Relaxed surfaces of Ni3SnGe (Pmma)

Miller indices refer to the conventional cell with roughly a = 5.1 Å, b = 3.8 Å, c = 7.1 Å. A slab's termination, or an adsorbate's site, needn't be the most stable one. Unless it was free, the lattice is the bulk crystal's, which may come from another functional.

A (013) slab with Cl added as an adsorbate (1 Cl, 20 Ge, 60 Ni and 20 Sn atoms), relaxed in RPBE with the first 54 atoms held:
101
Lattice="10.53 0 0 0 13.5876 0 0 0 22.9971" pbc="T T F"
Sn 1.316 0.806 5.9
Sn 6.581 0.806 5.9
Sn 3.949 5.225 5.984
Sn 9.214 5.225 5.984
Ni 3.949 0.735 6.074
Ni 9.214 0.735 6.074
Ge 3.949 11.951 6.086
Ge 9.214 11.951 6.086
Ni 1.316 5.358 6.218
Ni 6.581 5.358 6.218
Ni 2.657 9.741 6.313
Ni 5.241 9.741 6.313
Ni 7.922 9.741 6.313
Ni 10.506 9.741 6.313
Ni 0.032 3.057 6.427
Ni 2.601 3.057 6.427
Ni 5.297 3.057 6.427
Ni 7.866 3.057 6.427
Ge 1.316 7.755 6.367
Ge 6.581 7.755 6.367
Ge 3.949 8.533 7.92
Ge 9.214 8.533 7.92
Ni 0.01 6.472 8.137
Ni 2.623 6.472 8.137
Ni 5.274 6.472 8.137
Ni 7.888 6.472 8.137
Sn 1.316 10.954 8.119
Sn 6.581 10.954 8.119
Ni 0.001 13.22 8.064
Ni 2.632 13.22 8.064
Ni 5.266 13.22 8.064
Ni 7.897 13.22 8.064
Ni 3.949 10.915 8.228
Ni 9.214 10.915 8.228
Ge 1.316 4.273 8.324
Ge 6.581 4.273 8.324
Sn 3.949 1.944 8.377
Sn 9.214 1.944 8.377
Ni 1.316 1.843 8.466
Ni 6.581 1.843 8.466
Ge 3.949 5.28 9.78
Ge 9.214 5.28 9.78
Ni 0 3.244 10.249
Ni 2.632 3.244 10.249
Ni 5.265 3.244 10.249
Ni 7.897 3.244 10.249
Sn 1.316 7.636 10.15
Sn 6.581 7.636 10.15
Ni 3.949 7.66 10.152
Ni 9.214 7.66 10.152
Ni 0 10.038 10.249
Ni 2.632 10.038 10.249
Ni 5.265 10.038 10.249
Ni 7.897 10.038 10.249
Ni 1.316 12.426 10.318
Sn 3.955 12.437 10.337
Ni 6.581 12.418 10.347
Sn 9.208 12.437 10.337
Ge 1.316 1.214 10.715
Ge 6.581 1.211 10.714
Ni 3.919 4.619 12.049
Ni 9.243 4.619 12.049
Sn 6.581 4.541 12.113
Ge 3.934 2.213 12.177
Ge 9.228 2.213 12.177
Sn 1.316 4.532 12.161
Ni 1.316 9.15 12.269
Ni 6.581 9.168 12.269
Ni 2.652 13.585 12.327
Ni 10.51 13.585 12.327
Ni 5.257 0.024 12.359
Ni 7.906 0.024 12.359
Ni 5.273 6.86 12.375
Ni 7.89 6.86 12.375
Sn 3.946 9.121 12.38
Sn 9.217 9.121 12.38
Ni 0.015 6.852 12.453
Ni 2.617 6.852 12.453
Ge 1.316 11.529 12.533
Ge 6.581 11.553 12.577
Ni 5.243 3.465 14.082
Ni 7.919 3.465 14.082
Ge 3.952 12.331 14.119
Ge 9.211 12.331 14.119
Ni 2.695 3.466 14.197
Ni 10.468 3.466 14.197
Ni 5.286 10.345 14.178
Ni 7.877 10.345 14.178
Ni 0.024 10.358 14.168
Ni 2.609 10.358 14.168
Ni 3.942 1.138 14.271
Ni 9.22 1.138 14.271
Sn 1.316 1.168 14.412
Ni 6.581 5.801 14.397
Ge 1.316 8.182 14.447
Ge 6.581 8.167 14.423
Sn 6.581 1.285 14.486
Ni 1.316 5.814 14.53
Sn 4.004 5.79 14.516
Sn 9.158 5.79 14.516
Cl 1.316 4.113 16.081

A (013) slab with Cl added as an adsorbate (1 Cl, 20 Ge, 60 Ni and 20 Sn atoms), relaxed in RPBE with the first 54 atoms held:
101
Lattice="10.53 0 0 0 13.5876 0 0 0 22.9971" pbc="T T F"
Sn 1.316 0.806 5.9
Sn 6.581 0.806 5.9
Sn 3.949 5.225 5.984
Sn 9.214 5.225 5.984
Ni 3.949 0.735 6.074
Ni 9.214 0.735 6.074
Ge 3.949 11.951 6.086
Ge 9.214 11.951 6.086
Ni 1.316 5.358 6.218
Ni 6.581 5.358 6.218
Ni 2.657 9.741 6.313
Ni 5.241 9.741 6.313
Ni 7.922 9.741 6.313
Ni 10.506 9.741 6.313
Ni 0.032 3.057 6.427
Ni 2.601 3.057 6.427
Ni 5.297 3.057 6.427
Ni 7.866 3.057 6.427
Ge 1.316 7.755 6.367
Ge 6.581 7.755 6.367
Ge 3.949 8.533 7.92
Ge 9.214 8.533 7.92
Ni 0.01 6.472 8.137
Ni 2.623 6.472 8.137
Ni 5.274 6.472 8.137
Ni 7.888 6.472 8.137
Sn 1.316 10.954 8.119
Sn 6.581 10.954 8.119
Ni 0.001 13.22 8.064
Ni 2.632 13.22 8.064
Ni 5.266 13.22 8.064
Ni 7.897 13.22 8.064
Ni 3.949 10.915 8.228
Ni 9.214 10.915 8.228
Ge 1.316 4.273 8.324
Ge 6.581 4.273 8.324
Sn 3.949 1.944 8.377
Sn 9.214 1.944 8.377
Ni 1.316 1.843 8.466
Ni 6.581 1.843 8.466
Ge 3.949 5.28 9.78
Ge 9.214 5.28 9.78
Ni 0 3.244 10.249
Ni 2.632 3.244 10.249
Ni 5.265 3.244 10.249
Ni 7.897 3.244 10.249
Sn 1.316 7.636 10.15
Sn 6.581 7.636 10.15
Ni 3.949 7.66 10.152
Ni 9.214 7.66 10.152
Ni 0 10.038 10.249
Ni 2.632 10.038 10.249
Ni 5.265 10.038 10.249
Ni 7.897 10.038 10.249
Ni 1.321 12.421 10.344
Sn 9.21 12.439 10.336
Sn 3.945 12.444 10.351
Ni 6.569 12.419 10.358
Ge 1.318 1.206 10.715
Ge 6.579 1.213 10.713
Ni 3.956 4.647 12.029
Ni 9.218 4.646 12.04
Ge 9.198 2.215 12.145
Sn 1.315 4.575 12.091
Sn 6.59 4.562 12.101
Ge 3.953 2.216 12.237
Ni 7.91 0.015 12.343
Ni 1.314 9.155 12.269
Ni 6.585 9.165 12.266
Ni 2.629 0.021 12.394
Ni 5.247 0.05 12.379
Ni 0 6.865 12.434
Ni 2.636 6.863 12.431
Ni 5.271 6.863 12.428
Ni 7.903 6.864 12.432
Sn 3.951 9.12 12.372
Sn 9.215 9.13 12.376
Ni 10.507 13.576 12.351
Ge 1.311 11.53 12.563
Ge 6.584 11.548 12.586
Ni 2.664 3.474 14.019
Ge 3.982 12.262 14.024
Ni 5.261 3.473 14.056
Ni 7.937 3.47 14.081
Ni 10.487 3.487 14.071
Ge 9.198 12.327 14.134
Ni 0.022 10.343 14.184
Ni 2.604 10.321 14.179
Ni 5.305 10.297 14.192
Ni 7.876 10.334 14.19
Ni 9.207 1.148 14.253
Ni 3.996 1.067 14.391
Sn 1.275 1.325 14.387
Ni 1.321 5.77 14.422
Ni 6.591 5.761 14.419
Ge 1.315 8.138 14.422
Ge 6.596 8.126 14.414
Sn 6.612 1.293 14.458
Sn 3.956 5.717 14.582
Sn 9.219 5.728 14.603
Cl 2.96 0.853 16.459

A (011) slab (6 Ge, 18 Ni and 6 Sn atoms), relaxed in RPBE:
30
Lattice="5.265 0 0 0 8.1897 0 0 0 23.6175" pbc="T T F"
Ge 3.949 3.795 7.253
Sn 3.949 7.835 7.365
Ni 1.316 7.742 7.636
Ni 2.654 5.722 8.298
Ni 5.244 5.722 8.298
Ni 2.671 1.763 8.397
Ni 5.226 1.763 8.397
Sn 1.316 3.778 9.442
Ni 3.949 3.76 9.605
Ge 1.316 0.268 9.785
Ge 3.949 1.646 10.537
Sn 3.949 6.153 10.627
Ni 1.316 6.178 10.692
Ni 0 0 11.809
Ni 2.632 0 11.809
Ni 0 4.095 11.809
Ni 2.632 4.095 11.809
Ni 3.949 2.012 12.926
Sn 1.316 2.036 12.991
Ge 1.316 6.544 13.081
Ge 3.949 7.922 13.832
Ni 1.316 4.43 14.012
Sn 3.949 4.412 14.176
Ni 0.039 6.427 15.221
Ni 2.594 6.427 15.221
Ni 0.021 2.467 15.32
Ni 2.611 2.467 15.32
Ni 3.949 0.448 15.981
Sn 1.316 0.355 16.253
Ge 1.316 4.395 16.365

A (011) slab with H added as an adsorbate (12 Ge, 1 H, 36 Ni and 12 Sn atoms), relaxed in RPBE with the first 34 atoms held:
61
Lattice="5.265 8.1897 0 -5.265 8.1897 0 0 0 23.6175" pbc="T T F"
Ge -1.316 3.795 6.003
Ge -1.316 11.985 6.003
Sn -1.316 7.835 6.115
Sn 3.949 7.835 6.115
Ni -3.949 7.742 6.386
Ni 1.316 7.742 6.386
Ni -2.611 5.722 7.048
Ni -0.021 5.722 7.048
Ni 2.654 5.722 7.048
Ni -0.021 13.912 7.048
Ni -0.039 1.763 7.147
Ni -2.594 9.952 7.147
Ni -0.039 9.952 7.147
Ni 2.671 9.952 7.147
Sn 1.316 3.778 8.192
Sn 1.316 11.968 8.192
Ni -1.316 3.76 8.355
Ni -1.316 11.949 8.355
Ge -3.949 8.457 8.535
Ge 1.316 8.457 8.535
Ge -1.316 9.836 9.287
Ge 3.949 9.836 9.287
Ni -3.949 6.178 9.442
Sn -1.316 6.153 9.377
Ni 1.316 6.178 9.442
Sn 3.949 6.153 9.377
Ni 0 0 10.559
Ni -2.632 4.095 10.559
Ni 0 4.095 10.559
Ni 2.632 4.095 10.559
Ni -2.632 8.19 10.559
Ni 0 8.19 10.559
Ni 2.632 8.19 10.559
Ni 0 12.284 10.559
Ni -1.316 10.2 11.664
Ni 3.948 10.199 11.673
Ge -3.938 6.53 11.827
Ge 1.305 6.529 11.826
Sn -3.944 10.229 11.752
Sn 1.311 10.229 11.752
Ge -1.318 7.921 12.575
Ge 3.948 7.914 12.572
Ni 1.325 4.422 12.788
Ni 1.304 12.612 12.788
Sn -1.318 4.414 12.91
Sn -1.318 12.602 12.904
Ni -2.658 6.438 13.987
Ni 0.022 6.437 13.986
Ni 2.594 6.424 13.952
Ni 0.035 14.614 13.951
Ni 0.01 2.465 14.072
Ni 2.618 10.655 14.072
Ni -2.679 10.709 14.158
Ni 0.041 10.709 14.157
Ni 3.945 8.633 14.721
Ni -1.32 8.629 14.755
Sn -3.975 8.526 14.977
Sn 1.335 8.526 14.976
Ge 1.201 4.43 15.14
H -1.319 10.297 15.118
Ge 1.427 12.62 15.14

A (011) slab with H added as an adsorbate (12 Ge, 1 H, 36 Ni and 12 Sn atoms), relaxed in RPBE with the first 34 atoms held:
61
Lattice="5.265 8.1897 0 -5.265 8.1897 0 0 0 23.6175" pbc="T T F"
Ge -1.316 3.795 6.003
Ge -1.316 11.985 6.003
Sn -1.316 7.835 6.115
Sn 3.949 7.835 6.115
Ni -3.949 7.742 6.386
Ni 1.316 7.742 6.386
Ni -2.611 5.722 7.048
Ni -0.021 5.722 7.048
Ni 2.654 5.722 7.048
Ni -0.021 13.912 7.048
Ni -0.039 1.763 7.147
Ni -2.594 9.952 7.147
Ni -0.039 9.952 7.147
Ni 2.671 9.952 7.147
Sn 1.316 3.778 8.192
Sn 1.316 11.968 8.192
Ni -1.316 3.76 8.355
Ni -1.316 11.949 8.355
Ge -3.949 8.457 8.535
Ge 1.316 8.457 8.535
Ge -1.316 9.836 9.287
Ge 3.949 9.836 9.287
Ni -3.949 6.178 9.442
Sn -1.316 6.153 9.377
Ni 1.316 6.178 9.442
Sn 3.949 6.153 9.377
Ni 0 0 10.559
Ni -2.632 4.095 10.559
Ni 0 4.095 10.559
Ni 2.632 4.095 10.559
Ni -2.632 8.19 10.559
Ni 0 8.19 10.559
Ni 2.632 8.19 10.559
Ni 0 12.284 10.559
Sn -3.951 10.229 11.735
Ni -1.316 10.223 11.651
Sn 1.319 10.229 11.735
Ni 3.949 10.193 11.667
Ge -3.929 6.542 11.841
Ge 1.296 6.542 11.841
Ge 3.949 7.913 12.578
Ge -1.316 7.97 12.573
Ni 1.311 4.43 12.779
Ni 1.322 12.62 12.779
Sn -1.316 4.393 12.906
Sn -1.316 12.588 12.938
Ni 2.586 6.427 13.96
Ni 0.046 14.616 13.96
Ni 0.024 2.465 14.064
Ni -2.641 6.39 14.054
Ni 0.008 6.39 14.054
Ni -2.631 10.597 14.063
Ni -0.001 10.597 14.063
Ni 2.609 10.655 14.064
Ni 3.949 8.64 14.725
Ni -1.316 8.519 14.793
Sn -3.974 8.542 14.994
Sn 1.341 8.542 14.994
Ge 1.367 4.348 15.129
H -1.316 6.789 15.103
Ge 1.266 12.538 15.129

A (011) slab with Cl added as an adsorbate (1 Cl, 12 Ge, 36 Ni and 12 Sn atoms), relaxed in RPBE with the first 34 atoms held:
61
Lattice="5.265 8.1897 0 -5.265 8.1897 0 0 0 23.6175" pbc="T T F"
Ge -1.316 3.795 6.003
Ge -1.316 11.985 6.003
Sn -1.316 7.835 6.115
Sn 3.949 7.835 6.115
Ni -3.949 7.742 6.386
Ni 1.316 7.742 6.386
Ni -2.611 5.722 7.048
Ni -0.021 5.722 7.048
Ni 2.654 5.722 7.048
Ni -0.021 13.912 7.048
Ni -0.039 1.763 7.147
Ni -2.594 9.952 7.147
Ni -0.039 9.952 7.147
Ni 2.671 9.952 7.147
Sn 1.316 3.778 8.192
Sn 1.316 11.968 8.192
Ni -1.316 3.76 8.355
Ni -1.316 11.949 8.355
Ge -3.949 8.457 8.535
Ge 1.316 8.457 8.535
Ge -1.316 9.836 9.287
Ge 3.949 9.836 9.287
Ni -3.949 6.178 9.442
Sn -1.316 6.153 9.377
Ni 1.316 6.178 9.442
Sn 3.949 6.153 9.377
Ni 0 0 10.559
Ni -2.632 4.095 10.559
Ni 0 4.095 10.559
Ni 2.632 4.095 10.559
Ni -2.632 8.19 10.559
Ni 0 8.19 10.559
Ni 2.632 8.19 10.559
Ni 0 12.284 10.559
Ni -1.316 10.202 11.668
Ni 3.949 10.19 11.671
Ge -3.934 6.521 11.82
Ge 1.301 6.521 11.82
Sn -3.936 10.227 11.767
Sn 1.303 10.227 11.767
Ge 3.949 7.899 12.563
Ge -1.316 7.957 12.597
Ni 1.327 4.419 12.796
Ni 1.305 12.608 12.796
Sn -1.316 4.412 12.879
Sn -1.316 12.564 12.898
Ni 2.609 6.393 13.921
Ni 0.024 14.583 13.921
Ni -2.646 6.437 13.974
Ni 0.014 6.437 13.974
Ni -0.032 2.426 14.057
Ni 2.665 10.616 14.057
Ni -2.75 10.737 14.221
Ni 0.117 10.737 14.221
Ni 3.949 8.583 14.725
Ni -1.316 8.592 14.82
Sn -4.007 8.475 14.939
Sn 1.375 8.475 14.939
Ge 1.006 4.414 15.137
Ge 1.626 12.604 15.137
Cl -1.316 10.519 16.092

A (011) slab with Cl added as an adsorbate (1 Cl, 12 Ge, 36 Ni and 12 Sn atoms), relaxed in RPBE with the first 34 atoms held:
61
Lattice="5.265 8.1897 0 -5.265 8.1897 0 0 0 23.6175" pbc="T T F"
Ge -1.316 3.795 6.003
Ge -1.316 11.985 6.003
Sn -1.316 7.835 6.115
Sn 3.949 7.835 6.115
Ni -3.949 7.742 6.386
Ni 1.316 7.742 6.386
Ni -2.611 5.722 7.048
Ni -0.021 5.722 7.048
Ni 2.654 5.722 7.048
Ni -0.021 13.912 7.048
Ni -0.039 1.763 7.147
Ni -2.594 9.952 7.147
Ni -0.039 9.952 7.147
Ni 2.671 9.952 7.147
Sn 1.316 3.778 8.192
Sn 1.316 11.968 8.192
Ni -1.316 3.76 8.355
Ni -1.316 11.949 8.355
Ge -3.949 8.457 8.535
Ge 1.316 8.457 8.535
Ge -1.316 9.836 9.287
Ge 3.949 9.836 9.287
Ni -3.949 6.178 9.442
Sn -1.316 6.153 9.377
Ni 1.316 6.178 9.442
Sn 3.949 6.153 9.377
Ni 0 0 10.559
Ni -2.632 4.095 10.559
Ni 0 4.095 10.559
Ni 2.632 4.095 10.559
Ni -2.632 8.19 10.559
Ni 0 8.19 10.559
Ni 2.632 8.19 10.559
Ni 0 12.284 10.559
Ni -1.316 10.227 11.625
Sn 1.306 2.041 11.711
Sn 1.326 10.231 11.711
Ni 3.949 10.187 11.671
Ge -3.931 6.546 11.854
Ge 1.299 6.546 11.854
Ge 3.949 7.899 12.567
Ge -1.316 8.024 12.639
Ni 1.316 4.422 12.784
Ni 1.316 12.612 12.784
Sn -1.316 4.411 12.876
Sn -1.316 12.588 12.907
Ni -2.686 6.408 13.986
Ni 0.053 6.408 13.985
Ni 2.619 6.416 13.985
Ni -2.601 10.538 14.008
Ni -0.031 10.538 14.008
Ni 0.013 14.606 13.985
Ni 0.035 2.507 14.052
Ni 2.597 10.697 14.052
Ni 3.949 8.68 14.693
Ni -1.316 8.511 14.91
Sn -4.014 8.571 14.967
Sn 1.382 8.571 14.966
Ge 1.567 4.297 15.123
Ge 1.066 12.487 15.123
Cl -1.316 6.47 16.033

A (011) slab with Cl added as an adsorbate (1 Cl, 12 Ge, 36 Ni and 12 Sn atoms), relaxed in RPBE with the first 34 atoms held:
61
Lattice="5.265 8.1897 0 -5.265 8.1897 0 0 0 23.6175" pbc="T T F"
Ge -1.316 3.795 6.003
Ge -1.316 11.985 6.003
Sn -1.316 7.835 6.115
Sn 3.949 7.835 6.115
Ni -3.949 7.742 6.386
Ni 1.316 7.742 6.386
Ni -2.611 5.722 7.048
Ni -0.021 5.722 7.048
Ni 2.654 5.722 7.048
Ni -0.021 13.912 7.048
Ni -0.039 1.763 7.147
Ni -2.594 9.952 7.147
Ni -0.039 9.952 7.147
Ni 2.671 9.952 7.147
Sn 1.316 3.778 8.192
Sn 1.316 11.968 8.192
Ni -1.316 3.76 8.355
Ni -1.316 11.949 8.355
Ge -3.949 8.457 8.535
Ge 1.316 8.457 8.535
Ge -1.316 9.836 9.287
Ge 3.949 9.836 9.287
Ni -3.949 6.178 9.442
Sn -1.316 6.153 9.377
Ni 1.316 6.178 9.442
Sn 3.949 6.153 9.377
Ni 0 0 10.559
Ni -2.632 4.095 10.559
Ni 0 4.095 10.559
Ni 2.632 4.095 10.559
Ni -2.632 8.19 10.559
Ni 0 8.19 10.559
Ni 2.632 8.19 10.559
Ni 0 12.284 10.559
Ni -1.317 10.232 11.643
Sn 1.303 2.034 11.703
Sn 1.328 10.229 11.694
Ni 3.947 10.188 11.692
Ge -3.937 6.542 11.828
Ge 1.315 6.524 11.816
Ge 3.959 7.886 12.574
Ge -1.337 8.057 12.682
Ni 1.315 12.608 12.749
Ni 1.318 4.408 12.756
Sn -1.314 4.404 12.926
Sn -1.314 12.588 12.914
Ni -2.685 6.411 13.944
Ni 0.041 6.435 13.896
Ni 2.603 6.38 13.988
Ni -2.641 10.575 13.998
Ni 0.01 10.58 13.983
Ni 0.032 14.585 13.982
Ni 0.035 2.458 14.074
Ni 2.606 10.655 14.076
Ni 3.967 8.628 14.718
Ni -1.334 8.546 14.941
Sn -3.968 8.513 14.996
Sn 1.365 8.512 14.957
Ge 1.386 4.338 15.099
Ge 1.285 12.539 15.096
Cl -0.348 8.536 17.025

A (011) slab with Cl added as an adsorbate (1 Cl, 12 Ge, 36 Ni and 12 Sn atoms), relaxed in RPBE with the first 34 atoms held:
61
Lattice="5.265 8.1897 0 -5.265 8.1897 0 0 0 23.6175" pbc="T T F"
Ge -1.316 3.795 6.003
Ge -1.316 11.985 6.003
Sn -1.316 7.835 6.115
Sn 3.949 7.835 6.115
Ni -3.949 7.742 6.386
Ni 1.316 7.742 6.386
Ni -2.611 5.722 7.048
Ni -0.021 5.722 7.048
Ni 2.654 5.722 7.048
Ni -0.021 13.912 7.048
Ni -0.039 1.763 7.147
Ni -2.594 9.952 7.147
Ni -0.039 9.952 7.147
Ni 2.671 9.952 7.147
Sn 1.316 3.778 8.192
Sn 1.316 11.968 8.192
Ni -1.316 3.76 8.355
Ni -1.316 11.949 8.355
Ge -3.949 8.457 8.535
Ge 1.316 8.457 8.535
Ge -1.316 9.836 9.287
Ge 3.949 9.836 9.287
Ni -3.949 6.178 9.442
Sn -1.316 6.153 9.377
Ni 1.316 6.178 9.442
Sn 3.949 6.153 9.377
Ni 0 0 10.559
Ni -2.632 4.095 10.559
Ni 0 4.095 10.559
Ni 2.632 4.095 10.559
Ni -2.632 8.19 10.559
Ni 0 8.19 10.559
Ni 2.632 8.19 10.559
Ni 0 12.284 10.559
Sn -3.949 10.233 11.72
Ni -1.315 10.199 11.679
Sn 1.316 10.226 11.732
Ni 3.948 10.199 11.679
Ge -3.949 6.533 11.825
Ge 1.316 6.53 11.823
Ge -1.317 7.903 12.572
Ge 3.95 7.903 12.572
Ni 1.316 4.42 12.763
Ni 1.316 12.615 12.757
Sn -1.313 4.403 12.933
Sn -1.319 12.592 12.933
Ni -2.674 6.428 13.979
Ni 0.04 6.418 13.962
Ni 2.593 6.418 13.962
Ni 0.042 14.617 13.979
Ni 0.03 2.441 14.062
Ni -2.662 10.63 14.062
Ni 0.03 10.661 14.071
Ni 2.602 10.661 14.071
Ni -1.305 8.629 14.704
Ni 3.937 8.629 14.704
Sn 1.316 8.536 14.963
Ge 1.316 4.351 15.116
Sn -3.949 8.526 15.133
Ge 1.316 12.613 15.106
Cl -3.949 8.445 17.563
